Relaxed crystal structures

LuPt6AgB2 (P6/mmm), relaxed in r2SCAN:
{"group": "P6/mmm", "cell": {"a": 5.521, "c": 5.655}, "sites": [["Lu", "1a", 0, 0, 0], ["Pt", "6i", 0.5, 0, 0.2449], ["Ag", "1b", 0, 0, 0.5], ["B", "2d", "1/3", "2/3", 0.5]]}

LuCo3B2 (P6/mmm), relaxed in r2SCAN:
{"group": "P6/mmm", "cell": {"a": 4.968, "c": 2.93}, "sites": [["Lu", "1a", 0, 0, 0], ["Co", "3g", 0.5, 0, 0.5], ["B", "2c", "1/3", "2/3", 0]]}

LuHf2B6 (P6/mmm), relaxed in r2SCAN:
{"group": "P6/mmm", "cell": {"a": 3.161, "c": 10.66}, "sites": [["Lu", "1a", 0, 0, 0], ["Hf", "2e", 0, 0, 0.3382], ["B", "4h", "1/3", "2/3", 0.175], ["B", "2d", "1/3", "2/3", 0.5]]}

LuTi2B6 (P6/mmm), relaxed in r2SCAN:
{"group": "P6/mmm", "cell": {"a": 3.079, "c": 10.191}, "sites": [["Lu", "1a", 0, 0, 0], ["Ti", "2e", 0, 0, 0.3435], ["B", "4h", "1/3", "2/3", 0.1863], ["B", "2d", "1/3", "2/3", 0.5]]}

LuV2B6 (P6/mmm), relaxed in r2SCAN:
{"group": "P6/mmm", "cell": {"a": 3.045, "c": 9.769}, "sites": [["Lu", "1a", 0, 0, 0], ["V", "2e", 0, 0, 0.3497], ["B", "4h", "1/3", "2/3", 0.1931], ["B", "2d", "1/3", "2/3", 0.5]]}

LuTa2B6 (P6/mmm), relaxed in r2SCAN:
{"group": "P6/mmm", "cell": {"a": 5.401, "c": 3.402}, "sites": [["Lu", "1a", 0, 0, 0], ["Ta", "2c", "1/3", "2/3", 0], ["B", "6k", 0.3366, 0, 0.5]]}

LuTiVB6 (P6/mmm), relaxed in r2SCAN:
{"group": "P6/mmm", "cell": {"a": 3.059, "c": 19.981}, "sites": [["Lu", "1a", 0, 0, 0], ["Lu", "1b", 0, 0, 0.5], ["V", "2e", 0, 0, 0.1704], ["Ti", "2e", 0, 0, 0.3241], ["B", "4h", "1/3", "2/3", 0.0944], ["B", "4h", "1/3", "2/3", 0.2454], ["B", "4h", "1/3", "2/3", 0.4049]]}

LuCo4B (P6/mmm), relaxed in r2SCAN:
{"group": "P6/mmm", "cell": {"a": 4.952, "c": 6.759}, "sites": [["Lu", "1a", 0, 0, 0], ["Lu", "1b", 0, 0, 0.5], ["Co", "2c", "1/3", "2/3", 0], ["Co", "6i", 0.5, 0, 0.2848], ["B", "2d", "1/3", "2/3", 0.5]]}

LuCo4B (P6/mmm), no spin, relaxed in r2SCAN:
{"group": "P6/mmm", "cell": {"a": 4.858, "c": 6.753}, "sites": [["Lu", "1a", 0, 0, 0], ["Lu", "1b", 0, 0, 0.5], ["Co", "2c", "1/3", "2/3", 0], ["Co", "6i", 0.5, 0, 0.2833], ["B", "2d", "1/3", "2/3", 0.5]]}

LuHfTaB6 (P6/mmm), relaxed in r2SCAN:
{"group": "P6/mmm", "cell": {"a": 5.427, "c": 6.952}, "sites": [["Lu", "1a", 0, 0, 0], ["Lu", "1b", 0, 0, 0.5], ["Ta", "2c", "1/3", "2/3", 0], ["Hf", "2d", "1/3", "2/3", 0.5], ["B", "12n", 0.3361, 0, 0.2453]]}
